Relaxed surfaces of Nb6O13 (C2/m)

Miller indices refer to the conventional cell with roughly a = 12.7 Å, b = 3.9 Å, c = 10.6 Å, beta = 101.0°. A slab's termination, or an adsorbate's site, needn't be the most stable one. Unless it was free, the lattice is the bulk crystal's, which may come from another functional.

A (001) slab (6 Nb and 13 O atoms), relaxed in RPBE:
19
Lattice="3.9179 0 0 -1.959 6.549 0 0 0 23.2166" pbc="T T F"
O 0 2.373 7.277
O 1.959 4.176 7.278
O 1.959 0.002 7.425
Nb 1.959 1.937 7.745
Nb 0 4.616 7.743
O 1.959 1.917 9.545
O 0 4.634 9.545
O 1.959 0 11.608
Nb 1.959 1.902 11.609
O 0 2.364 11.608
O 1.959 4.185 11.608
Nb 0 4.647 11.608
O 1.959 1.915 13.672
O 0 4.632 13.671
Nb 1.959 1.933 15.473
Nb 0 4.612 15.471
O 0 6.547 15.792
O 0 2.373 15.939
O 1.959 4.176 15.939

A (001) slab with H added as an adsorbate (1 H, 12 Nb and 26 O atoms), relaxed in RPBE with the first 22 atoms held:
39
Lattice="1.959 6.549 0 -7.8358 0 0 0 0 23.2166" pbc="T T F"
O -3.918 2.373 6.027
O 0 2.373 6.027
O -5.877 4.176 6.028
O -1.959 4.176 6.028
O -5.877 0.002 6.175
O -1.959 0.002 6.175
Nb -5.877 1.937 6.495
Nb -1.959 1.937 6.495
Nb -3.918 4.616 6.493
Nb 0 4.616 6.493
O -5.877 1.917 8.295
O -1.959 1.917 8.295
O -3.918 4.634 8.295
O 0 4.634 8.295
O -5.877 0 10.358
O -1.959 0 10.358
Nb -5.877 1.902 10.359
Nb -1.959 1.902 10.359
O -3.918 2.364 10.358
O 0 2.364 10.358
O -5.877 4.185 10.358
O -1.959 4.185 10.358
Nb -3.916 4.637 10.353
Nb -0.001 4.644 10.359
O -5.876 1.925 12.378
O -1.96 1.874 12.381
O -3.887 4.589 12.387
O -0.039 4.625 12.396
Nb -1.958 1.874 14.183
Nb -3.936 4.497 14.18
Nb 0.004 4.574 14.192
Nb -5.89 1.766 14.313
O -3.902 2.339 14.541
O -0.022 2.316 14.534
O -5.891 4.247 14.498
O -3.895 6.446 14.53
O -0.031 6.511 14.513
O -1.955 4.09 14.638
H -5.871 2.193 16.121

A (001) slab (12 Nb and 26 O atoms), relaxed in RPBE with the first 22 atoms held:
38
Lattice="1.959 6.549 0 -7.8358 0 0 0 0 23.2166" pbc="T T F"
O -3.918 2.373 6.027
O 0 2.373 6.027
O -5.877 4.176 6.028
O -1.959 4.176 6.028
O -5.877 0.002 6.175
O -1.959 0.002 6.175
Nb -5.877 1.937 6.495
Nb -1.959 1.937 6.495
Nb -3.918 4.616 6.493
Nb 0 4.616 6.493
O -5.877 1.917 8.295
O -1.959 1.917 8.295
O -3.918 4.634 8.295
O 0 4.634 8.295
O -5.877 0 10.358
O -1.959 0 10.358
Nb -5.877 1.902 10.359
Nb -1.959 1.902 10.359
O -3.918 2.364 10.358
O 0 2.364 10.358
O -5.877 4.185 10.358
O -1.959 4.185 10.358
Nb -3.918 4.646 10.357
Nb 0 4.646 10.358
O -5.877 1.919 12.421
O -1.96 1.92 12.422
O -3.917 4.627 12.421
O -0.001 4.63 12.422
Nb -5.877 1.934 14.223
Nb -1.959 1.939 14.222
Nb -3.919 4.61 14.221
Nb -0.001 4.617 14.222
O -1.959 0.002 14.537
O -3.917 6.548 14.536
O -3.919 2.374 14.693
O 0.002 2.375 14.688
O -5.88 4.174 14.687
O -1.958 4.177 14.693
